Relaxed surfaces of Nb5Sb4 (I4/m)

Miller indices refer to the conventional cell with roughly a = 10.3 Å, c = 3.6 Å. A slab's termination, or an adsorbate's site, needn't be the most stable one. Unless it was free, the lattice is the bulk crystal's, which may come from another functional.

A (110) slab (Nb5Sb4), relaxed in RPBE:
9
Lattice="3.6005 0 0 1.8003 7.4102 0 0 0 19.9185" pbc="T T F"
Sb 1.8 5.684 7.373
Nb 1.801 0.423 7.944
Sb 3.601 2.613 8.07
Nb 3.6 5.004 9.576
Nb 0 0 9.959
Nb 1.801 2.406 10.342
Sb 1.8 4.798 11.849
Nb 3.6 6.987 11.974
Sb 3.601 1.726 12.545

A (110) slab with H added as an adsorbate (HNb10Sb8), relaxed in RPBE with the first 10 atoms held:
19
Lattice="7.201 0 0 1.8003 7.4102 0 0 0 19.9185" pbc="T T F"
Sb 1.8 5.684 6.123
Sb 5.401 5.684 6.123
Nb 1.801 0.423 6.694
Nb 5.401 0.423 6.694
Sb 3.601 2.613 6.82
Sb 7.201 2.613 6.82
Nb 3.6 5.004 8.326
Nb 7.201 5.004 8.326
Nb 0 0 8.709
Nb 3.601 0 8.709
Nb 1.802 2.432 9.079
Nb 5.4 2.407 9.096
Sb 1.8 4.819 10.593
Sb 5.401 4.816 10.59
Nb 7.199 6.989 10.746
Nb 3.601 6.972 10.908
Sb 3.599 1.734 11.278
Sb 7.203 1.734 11.281
H 3.605 6.534 12.659

A (110) slab with H added as an adsorbate (HNb10Sb8), relaxed in RPBE with the first 10 atoms held:
19
Lattice="7.201 0 0 1.8003 7.4102 0 0 0 19.9185" pbc="T T F"
Sb 1.8 5.684 6.123
Sb 5.401 5.684 6.123
Nb 1.801 0.423 6.694
Nb 5.401 0.423 6.694
Sb 3.601 2.613 6.82
Sb 7.201 2.613 6.82
Nb 3.6 5.004 8.326
Nb 7.201 5.004 8.326
Nb 0 0 8.709
Nb 3.601 0 8.709
Nb 1.825 2.35 9.055
Nb 5.376 2.45 9.091
Sb 1.815 4.7 10.531
Sb 5.389 4.9 10.589
Nb 3.429 7.003 10.867
Nb 7.37 6.965 10.865
Sb 7.189 1.939 11.232
Sb 3.615 1.644 11.284
H 1.801 6.912 12.018

A (110) slab with H added as an adsorbate (HNb10Sb8), relaxed in RPBE with the first 10 atoms held:
19
Lattice="7.201 0 0 1.8003 7.4102 0 0 0 19.9185" pbc="T T F"
Sb 1.8 5.684 6.123
Sb 5.401 5.684 6.123
Nb 1.801 0.423 6.694
Nb 5.401 0.423 6.694
Sb 3.601 2.613 6.82
Sb 7.201 2.613 6.82
Nb 3.6 5.004 8.326
Nb 7.201 5.004 8.326
Nb 0 0 8.709
Nb 3.601 0 8.709
Nb 1.768 2.427 9.128
Nb 5.434 2.422 9.123
H 7.2 3.336 9.361
Sb 1.825 4.831 10.629
Sb 5.373 4.82 10.632
Nb 3.612 7.005 10.733
Nb 7.187 6.986 10.738
Sb 3.605 1.74 11.294
Sb 7.195 1.687 11.378
